Relaxed structures from a DFT study of AlO adsorbed on Mo(321)

They can include metastable forms and reference structures, such as a clean host or a free molecule. Learned potentials proposed many of the starting structures, and made any amorphous part.

A slab (AlMo66O), relaxed in rev-vdW-DF2 with the first 30 atoms held:
68
Lattice="9.9571 0 0 -1.9914 11.1768 0 0 0 22.5" pbc="T T F"
Mo 0 0 6
Mo 7.966 1.863 6
Mo 5.974 3.726 6
Mo 3.983 5.588 6
Mo 1.991 7.451 6
Mo 0 9.314 6
Mo 2.987 0.532 6.841
Mo 0.996 2.395 6.841
Mo 8.961 4.258 6.841
Mo 6.97 6.121 6.841
Mo 4.978 7.983 6.841
Mo 2.987 9.846 6.841
Mo 5.974 1.065 7.683
Mo 3.983 2.927 7.683
Mo 1.991 4.79 7.683
Mo 0 6.653 7.683
Mo 7.966 8.516 7.683
Mo 5.974 10.379 7.683
Mo 8.961 1.597 8.525
Mo 6.97 3.46 8.525
Mo 4.978 5.322 8.525
Mo 2.987 7.185 8.525
Mo 0.996 9.048 8.525
Mo -0.996 10.911 8.525
Mo 3.983 0.266 9.366
Mo 1.991 2.129 9.366
Mo 0 3.992 9.366
Mo 7.966 5.854 9.366
Mo 5.974 7.717 9.366
Mo 3.983 9.58 9.366
Mo 6.987 0.798 10.217
Mo 5 2.659 10.22
Mo 3.009 4.521 10.227
Mo 1.019 6.368 10.211
Mo -0.987 8.245 10.191
Mo 6.988 10.112 10.214
Mo 0.04 1.307 11.068
Mo 8.005 3.173 11.076
Mo 6.017 5.036 11.076
Mo 4.013 6.893 11.076
Mo 2.036 8.752 11.054
Mo 0.037 10.63 11.058
Mo 3.026 1.833 11.917
Mo 1.035 3.697 11.908
Mo -0.974 5.565 11.917
Mo 6.964 7.45 11.866
Mo 5.017 9.307 11.899
Mo 3.022 11.159 11.916
Mo -0.045 7.99 12.633
Mo 7.975 0.525 12.776
Mo 5.995 2.388 12.77
Mo 4.006 4.237 12.789
Mo 2.008 6.098 12.841
Mo 7.957 9.823 12.76
Mo 0.967 1.075 13.485
Mo 8.931 2.94 13.487
Mo 6.972 4.847 13.486
Mo 5 6.675 13.486
Mo 2.973 8.529 13.516
Mo 0.951 10.366 13.524
Mo 3.965 1.562 14.229
Mo 1.947 3.426 14.246
Mo 5.999 9.005 14.228
Mo 3.936 10.905 14.228
Mo 0.024 5.279 14.286
Mo 8.041 7.227 14.333
Al 0.973 7.812 15.077
O -0.415 6.782 15.697

A slab (AlMo66O), relaxed in rev-vdW-DF2 with the first 30 atoms held:
68
Lattice="9.9571 0 0 -1.9914 11.1768 0 0 0 22.5" pbc="T T F"
Mo 0 0 6
Mo 7.966 1.863 6
Mo 5.974 3.726 6
Mo 3.983 5.588 6
Mo 1.991 7.451 6
Mo 0 9.314 6
Mo 2.987 0.532 6.841
Mo 0.996 2.395 6.841
Mo 8.961 4.258 6.841
Mo 6.97 6.121 6.841
Mo 4.978 7.983 6.841
Mo 2.987 9.846 6.841
Mo 5.974 1.065 7.683
Mo 3.983 2.927 7.683
Mo 1.991 4.79 7.683
Mo 0 6.653 7.683
Mo 7.966 8.516 7.683
Mo 5.974 10.379 7.683
Mo 8.961 1.597 8.525
Mo 6.97 3.46 8.525
Mo 4.978 5.322 8.525
Mo 2.987 7.185 8.525
Mo 0.996 9.048 8.525
Mo -0.996 10.911 8.525
Mo 3.983 0.266 9.366
Mo 1.991 2.129 9.366
Mo 0 3.992 9.366
Mo 7.966 5.854 9.366
Mo 5.974 7.717 9.366
Mo 3.983 9.58 9.366
Mo 6.987 0.791 10.226
Mo 5.003 2.644 10.205
Mo 2.998 4.52 10.196
Mo 1.014 6.384 10.216
Mo -0.976 8.246 10.212
Mo 6.987 10.105 10.218
Mo 0.035 1.31 11.067
Mo 8.002 3.174 11.07
Mo 6.024 5.041 11.078
Mo 4.024 6.915 11.057
Mo 2.036 8.762 11.065
Mo 0.04 10.621 11.073
Mo 3.02 1.833 11.897
Mo 1.012 3.712 11.883
Mo -0.945 5.573 11.905
Mo 7.006 7.418 11.928
Mo 5.01 9.28 11.908
Mo 3.026 11.156 11.914
Mo 3.949 4.259 12.63
Mo 7.984 0.525 12.784
Mo 6.003 2.399 12.836
Mo 2.019 6.127 12.761
Mo 0.014 7.977 12.787
Mo 7.98 9.851 12.757
Mo 0.976 1.091 13.488
Mo 8.964 2.952 13.492
Mo 6.979 4.768 13.526
Mo 2.979 8.526 13.482
Mo 0.937 10.396 13.488
Mo 4.974 6.669 13.614
Mo 2.021 3.474 14.245
Mo 0.045 5.299 14.221
Mo 8.005 7.198 14.22
Mo 5.955 9.052 14.21
Mo 3.938 10.893 14.242
Mo 3.96 1.559 14.255
Al 4.831 3.881 15.128
O 5.733 5.443 15.147
